Relaxed surfaces of Ti5O2 (C2/c)

Miller indices refer to the conventional cell with roughly a = 13.0 Å, b = 5.2 Å, c = 5.6 Å, beta = 105.5°. A slab's termination, or an adsorbate's site, needn't be the most stable one. Unless it was free, the lattice is the bulk crystal's, which may come from another functional.

A (100) slab (8 O and 20 Ti atoms), relaxed in r2SCAN:
28
Lattice="5.1698 0 0 0 5.594 0 0 0 25.9515" pbc="T T F"
Ti 0.344 2.021 7.578
Ti 4.826 4.817 7.578
O 3.86 0.957 7.849
O 1.31 3.754 7.849
Ti 2.157 0.022 8.505
Ti 3.013 2.819 8.505
Ti 4.677 0.763 9.863
Ti 0.492 3.56 9.863
Ti 2.159 1.523 11.11
Ti 3.01 4.32 11.11
O 3.88 0.506 11.735
O 1.29 3.303 11.735
Ti 4.75 2.301 12.346
Ti 0.419 5.098 12.346
Ti 3.004 0.26 13.605
Ti 2.165 3.057 13.605
O 3.874 2.055 14.217
O 1.295 4.852 14.217
Ti 0.426 1.038 14.842
Ti 4.744 3.835 14.842
Ti 3.077 1.798 16.088
Ti 2.092 4.595 16.088
Ti 0.428 2.539 17.447
Ti 4.742 5.336 17.447
O 3.895 1.604 18.102
O 1.275 4.401 18.102
Ti 2.241 0.541 18.373
Ti 2.929 3.338 18.373

A (112) slab (20 O and 50 Ti atoms), relaxed in r2SCAN:
70
Lattice="6.9917 0 0 -2.4422 11.4994 0 0 0 25.961" pbc="T T F"
O 0.832 4.674 7.494
O 1.102 0.958 8.254
O 4.343 5.634 8.293
Ti 2.265 5.666 8.273
Ti 6.042 1.18 8.397
Ti -1.483 10.427 8.392
Ti 1.216 3.05 8.504
Ti 4.122 3.583 8.461
Ti 0.461 8.038 8.534
Ti -0.581 5.364 8.625
Ti 2.698 10.06 8.72
Ti 3.103 0.861 8.779
Ti 4.537 7.663 8.775
O 4.591 1.998 9.604
O -1.046 8.89 9.622
Ti 0.888 0.9 10.501
Ti 6.054 3.219 10.509
Ti 4.161 5.524 10.537
Ti 0.426 10.053 10.527
Ti 2.292 7.844 10.567
O -0.774 5.257 10.699
O 2.479 9.901 10.76
Ti 5.036 0.46 10.933
Ti 3.155 2.781 10.928
Ti 1.285 5.153 10.905
Ti -0.644 7.331 10.923
Ti 4.544 9.677 10.916
O 6.463 1.663 11.854
O 2.729 6.264 11.851
Ti 0.92 2.806 12.748
Ti 2.815 0.574 12.809
Ti -1.001 5.143 12.777
Ti 4.153 7.462 12.795
Ti 2.242 9.753 12.824
O 2.968 2.654 12.984
O 4.309 9.515 12.977
Ti 5.035 2.416 13.137
Ti 6.905 0.096 13.152
Ti 3.124 4.708 13.166
Ti 1.286 7.026 13.184
Ti -0.635 9.364 13.213
O 4.549 5.905 14.11
O 0.815 10.506 14.107
Ti 4.683 0.209 15.028
Ti 2.733 2.492 15.045
Ti 0.929 4.838 15.038
Ti 4.122 9.388 15.034
Ti -0.999 7.016 15.056
O 4.799 2.268 15.201
O 1.059 6.912 15.262
Ti -0.14 2.116 15.434
Ti 4.986 4.325 15.394
Ti 3.117 6.645 15.424
Ti 1.224 8.951 15.452
Ti -0.602 11.27 15.46
O 1.332 3.279 16.339
O 2.686 10.171 16.357
Ti 4.58 2.11 17.241
Ti 2.74 4.506 17.186
Ti 4.175 11.308 17.182
Ti 0.867 6.805 17.336
Ti -0.175 4.131 17.427
Ti 3.156 8.586 17.5
Ti -0.931 9.119 17.457
Ti 1.769 1.742 17.569
Ti 1.235 10.989 17.564
O 2.934 6.535 17.668
Ti 5.012 6.503 17.688
O -0.816 11.211 17.707
O -0.547 7.495 18.467

A (22-1) slab (20 O and 50 Ti atoms), relaxed in r2SCAN:
70
Lattice="6.9917 0 0 -2.3196 11.4047 0 0 0 26.0444" pbc="T T F"
O -0.177 8.477 7.538
O 3.767 0.232 8.275
O 3.29 9.357 8.284
Ti 1.229 9.545 8.313
Ti -0.139 2.72 8.389
Ti 4.857 5.042 8.403
Ti 1.772 0.448 8.508
Ti 3.027 7.303 8.544
Ti -1.673 9.137 8.567
Ti 4.02 2.244 8.744
Ti 2.158 4.509 8.691
Ti 0.211 6.942 8.658
Ti 3.492 11.401 8.712
O 0.259 1.149 9.614
O 5.423 3.458 9.598
Ti 3.652 0.076 10.535
Ti 3.181 9.224 10.536
Ti 1.709 2.385 10.562
Ti -0.16 4.638 10.551
Ti 5.041 6.98 10.562
O 1.916 4.459 10.745
O 0.1 6.694 10.718
Ti 3.971 4.203 10.868
Ti 0.349 8.762 10.933
Ti 5.874 1.939 10.957
Ti 2.164 6.51 10.961
Ti -1.612 11.041 10.96
O 3.59 7.682 11.897
O 1.76 9.954 11.892
Ti 1.79 4.308 12.805
Ti -0.067 6.571 12.807
Ti 5.005 8.863 12.843
Ti 3.163 11.136 12.823
Ti 3.656 2.036 12.9
O 5.7 1.8 13.004
O -1.755 10.924 13.041
Ti 0.29 10.689 13.144
Ti 0.782 1.588 13.222
Ti 5.932 3.861 13.201
Ti 4.013 6.154 13.237
Ti 2.155 8.416 13.24
O 0.355 5.042 14.147
O 2.186 2.77 14.152
Ti 5.557 1.683 15.085
Ti 3.597 3.962 15.112
Ti 1.781 6.215 15.083
Ti -1.928 10.786 15.088
Ti -0.025 8.522 15.177
O 3.845 6.031 15.326
O 2.029 8.265 15.299
Ti 2.613 1.244 15.51
Ti 0.764 3.5 15.509
Ti -1.096 5.744 15.483
Ti 4.105 8.086 15.494
Ti 2.236 10.339 15.483
O 6.006 0.171 16.431
O -1.478 9.267 16.447
Ti 0.453 1.323 17.333
Ti -0.075 10.481 17.3
Ti 3.734 5.783 17.386
Ti 1.788 8.216 17.354
Ti 4.493 0.872 17.536
Ti 5.618 3.588 17.478
Ti 0.918 5.421 17.5
Ti -0.911 7.683 17.641
Ti 2.717 3.18 17.732
Ti 4.084 10.005 17.656
O 2.498 1.088 17.769
O 0.655 3.367 17.761
O 4.122 4.248 18.507

A (510) slab (20 O and 50 Ti atoms), relaxed in r2SCAN:
70
Lattice="5.594 0 0 -1.7253 14.362 0 0 0 26.0061" pbc="T T F"
O 3.771 3.472 7.497
O 0.941 1.102 8.261
Ti -0.21 2.823 8.322
O 3.263 9.791 8.285
Ti 1.487 8.753 8.428
Ti 2.273 11.595 8.416
Ti 4.777 0.116 8.473
Ti 2.688 2.197 8.492
Ti 0.684 5.803 8.492
Ti 3.535 4.974 8.68
Ti -0.513 10.779 8.723
Ti 0.251 13.736 8.749
Ti 4.299 8.027 8.792
O 0.491 7.465 9.64
O 2.024 13.213 9.616
Ti 0.789 1.24 10.506
Ti 1.517 4.083 10.526
Ti 2.298 6.926 10.559
Ti 3.059 9.806 10.555
Ti 3.82 12.677 10.557
O 3.301 5.126 10.736
O -0.747 10.875 10.748
Ti 4.337 3.303 10.934
Ti -0.502 6.174 10.933
Ti 1.033 11.921 10.888
Ti 3.531 0.404 10.974
Ti 0.238 9.056 10.96
O 0.508 2.77 11.884
O 2.055 8.551 11.852
Ti 2.298 2.285 12.816
Ti 3.058 5.155 12.822
Ti 3.837 8.009 12.782
Ti -0.972 10.962 12.785
Ti -0.199 13.783 12.865
O 3.304 0.487 13.007
O -0.743 6.191 12.999
Ti 1.035 7.257 13.141
Ti 5.097 1.523 13.184
Ti 0.263 4.393 13.19
Ti 1.808 10.078 13.221
Ti 2.592 13.031 13.224
O 2.053 3.908 14.122
O -1.22 12.488 14.154
Ti 4.625 6.274 15.032
Ti 0.598 11.984 15.046
Ti 3.064 0.503 15.073
Ti 3.819 3.375 15.072
Ti -0.197 9.119 15.118
O 4.855 1.552 15.27
O 1.583 10.164 15.258
Ti 2.61 8.362 15.449
Ti -1.462 14.114 15.447
Ti 1.044 2.595 15.48
Ti 1.772 5.437 15.5
Ti 3.371 11.234 15.451
O 4.406 7.827 16.39
O 0.344 13.575 16.366
Ti 2.131 13.012 17.214
Ti 4.621 1.703 17.326
Ti 0.584 7.303 17.257
Ti 1.349 10.261 17.284
Ti 1.877 0.875 17.514
Ti -0.127 4.48 17.514
Ti 3.378 6.562 17.533
Ti 4.157 9.445 17.59
Ti -0.651 12.286 17.578
Ti 2.771 3.854 17.684
O 1.621 5.576 17.745
O 3.167 11.249 17.721
O 4.385 3.206 18.509

A (001) slab (8 O and 20 Ti atoms), relaxed in r2SCAN:
28
Lattice="5.1698 0 0 2.5849 6.4964 0 0 0 24.973" pbc="T T F"
Ti 1.97 2.058 7.834
O 3.81 3.029 8.111
Ti 2.897 4.805 8.091
Ti 4.539 1.166 8.614
O 6.431 5.711 8.679
Ti 5.549 3.815 8.972
Ti 4.716 6.479 9.474
Ti 2.992 2.931 10.131
Ti 7.328 5.598 10.637
O 6.405 3.746 10.895
Ti 5.703 1.816 11.069
O 3.887 6.447 11.392
Ti 4.728 4.578 11.691
Ti 3.033 0.829 12.175
Ti 2.137 3.628 12.798
Ti 3.026 6.375 13.282
O 3.868 4.507 13.581
Ti 4.636 2.641 13.904
O 3.934 0.711 14.078
Ti 5.596 5.355 14.336
Ti 2.178 1.526 14.842
Ti 3.039 4.475 15.499
Ti 4.79 0.642 16.001
O 6.494 5.242 16.294
Ti 5.8 3.291 16.359
O 1.36 1.428 16.862
Ti 4.858 6.149 16.882
Ti 3.2 2.399 17.139
